Relaxed structures: I222 Ag2BaSnS4(001) on I41/a CaMoO4(112)

1 cell of Ag2BaSnS4(001) on 1 of CaMoO4(112), with [100] along [11-1]; the film is strained by +3.0% and −1.4% in the plane and −0.5% along its normal. The learned potential PET-MAD placed the film on the substrate, for up to three pairs of terminations. DFT then relaxed up to 6 Å on each side of the interface, with the rest of the substrate held and the rest of the film rigid, and the same atoms of each slab alone.

The interface (12 Ag, 6 Ba, 12 Ca, 12 Mo, 48 O, 24 S and 6 Sn atoms), relaxed in r2SCAN+rVV10:
120
Lattice="6.7466 0 0 0 7.3669 0 0 0 56" pbc="T T F"
O 0.285 5.673 6.743
O 3.98 5.946 7.621
O 1.812 0.419 7.832
O 4.414 1.514 8.028
Mo 3.428 0.049 8.407
Mo 0.093 5.457 8.408
Ca 6.725 1.691 8.6
Ca 3.581 3.761 8.56
O 5.882 3.93 8.587
O 1.693 5.052 9.111
O 6.147 6.93 9.209
O 2.087 2.25 9.787
O 3.428 7.096 10.179
O 6.048 2.196 10.759
O 3.881 4.05 10.853
O 6.459 5.115 11.286
Mo 2.087 1.847 11.523
Ca 2.083 5.545 11.503
Ca 5.431 7.329 11.521
Mo 5.467 3.674 11.559
O 1.089 0.394 11.751
O 3.683 1.529 12.234
O 1.447 3.289 12.341
O 4.102 5.852 12.884
O 5.434 3.356 13.297
O 1.346 5.91 13.831
O 5.854 0.327 13.941
O 1.703 1.457 14.379
Mo 0.714 0 14.634
Ca 4.087 1.842 14.634
Ca 0.714 3.683 14.634
Mo 4.087 5.525 14.634
O 3.097 4.068 14.888
O 5.693 5.198 15.326
O 3.455 6.983 15.437
O 6.113 2.169 15.97
O 0.698 7.04 16.383
O 3.357 2.226 16.917
O 1.118 4.011 17.027
O 3.714 5.141 17.466
Ca 2.724 0 17.72
Mo 6.098 1.842 17.72
Mo 2.724 3.683 17.72
Ca 6.098 5.525 17.72
O 5.108 0.384 17.974
O 0.958 1.515 18.412
O 5.465 3.299 18.523
O 1.377 5.852 19.056
O 2.709 3.356 19.469
O 5.373 5.907 19.996
O 3.138 0.333 20.122
O 5.721 1.456 20.586
Ca 1.368 1.87 20.821
Ca 4.738 3.677 20.833
Mo 1.35 5.525 20.796
Mo 4.739 7.358 20.804
O 0.363 4.076 21.067
O 2.956 5.188 21.475
O 0.745 6.998 21.587
O 3.34 2.242 22.156
O 4.723 6.995 22.545
O 0.644 2.242 23.155
O 5.155 4.139 23.301
O 0.984 5.194 23.687
Ca 0.044 0.089 23.792
Ca 3.291 5.444 23.803
Mo 3.356 1.792 23.892
Mo 0.01 3.716 23.974
O 2.438 0.279 24.171
O 4.983 1.522 24.454
O 2.692 3.119 24.865
O 6.706 3.579 25.696
S 4.092 5.184 26.529
S 0.247 0.539 26.581
Ag 2.19 6.583 26.779
Ba 1.822 3.099 27.632
Sn 5.432 6.644 27.867
S 3.988 0.784 29.077
S 6.743 5.261 29.326
Ag 2.004 6.738 29.666
Ag 5.312 2.979 30.294
S 0.609 1.597 30.438
S 3.327 4.432 30.434
Sn 1.945 3.04 31.817
Ba 5.319 6.723 31.819
S 3.32 1.618 33.193
S 0.571 4.46 33.194
Ag 5.32 3.037 33.331
Ag 1.948 6.722 34.327
S 6.696 0.776 34.467
S 3.945 5.298 34.469
Ba 1.946 3.039 35.842
Sn 5.318 6.723 35.84
S 3.945 0.776 37.217
S 6.693 5.301 37.215
Ag 1.947 6.72 37.353
Ag 5.321 3.039 38.35
S 0.572 1.615 38.491
S 3.322 4.46 38.489
Sn 1.945 3.04 39.862
Ba 5.319 6.723 39.864
S 3.32 1.618 41.238
S 0.571 4.46 41.239
Ag 5.32 3.037 41.376
Ag 1.948 6.722 42.372
S 6.696 0.776 42.512
S 3.945 5.298 42.514
Ba 1.946 3.039 43.887
Sn 5.318 6.723 43.885
S 3.948 0.781 45.251
S 6.69 5.301 45.251
Ag 1.948 6.721 45.408
Ag 5.323 3.047 46.314
S 0.6 1.624 46.575
S 3.29 4.456 46.573
Ba 5.314 6.728 47.788
Sn 1.943 3.043 48.032
Ag 5.321 3.046 49.248
S 3.427 1.613 49.276
S 0.466 4.483 49.274

The strained slab of I222 Ag2BaSnS4(001) alone (12 Ag, 6 Ba, 24 S and 6 Sn atoms), relaxed in r2SCAN+rVV10:
48
Lattice="6.7466 0 0 0 7.3669 0 0 0 36" pbc="T T F"
S 0.047 0.801 6.579
S 3.837 5.299 6.576
Ag 1.942 6.735 6.611
Sn 5.319 6.728 7.818
Ba 1.946 3.046 8.07
S 3.974 0.774 9.282
S 6.662 5.308 9.277
Ag 1.949 6.72 9.541
Ag 5.312 3.027 10.434
S 0.577 1.617 10.602
S 3.32 4.463 10.604
Sn 1.948 3.038 11.966
Ba 5.323 6.721 11.968
S 3.323 1.616 13.341
S 0.575 4.458 13.342
Ag 5.324 3.035 13.479
Ag 1.951 6.72 14.476
S 6.699 0.774 14.615
S 3.949 5.296 14.617
Ba 1.949 3.037 15.99
Sn 5.322 6.721 15.988
S 3.948 0.774 17.365
S 6.696 5.299 17.363
Ag 1.95 6.718 17.502
Ag 5.325 3.037 18.498
S 0.575 1.613 18.64
S 3.326 4.458 18.638
Sn 1.948 3.038 20.011
Ba 5.323 6.721 20.013
S 3.323 1.616 21.386
S 0.575 4.458 21.388
Ag 5.324 3.035 21.524
Ag 1.951 6.72 22.521
S 6.699 0.774 22.66
S 3.949 5.296 22.662
Ba 1.949 3.037 24.035
Sn 5.322 6.721 24.033
S 3.951 0.779 25.399
S 6.693 5.299 25.399
Ag 1.951 6.719 25.556
Ag 5.326 3.045 26.462
S 0.603 1.622 26.723
S 3.293 4.454 26.722
Ba 5.317 6.726 27.936
Sn 1.946 3.041 28.18
S 3.431 1.611 29.424
Ag 5.324 3.044 29.396
S 0.469 4.481 29.422
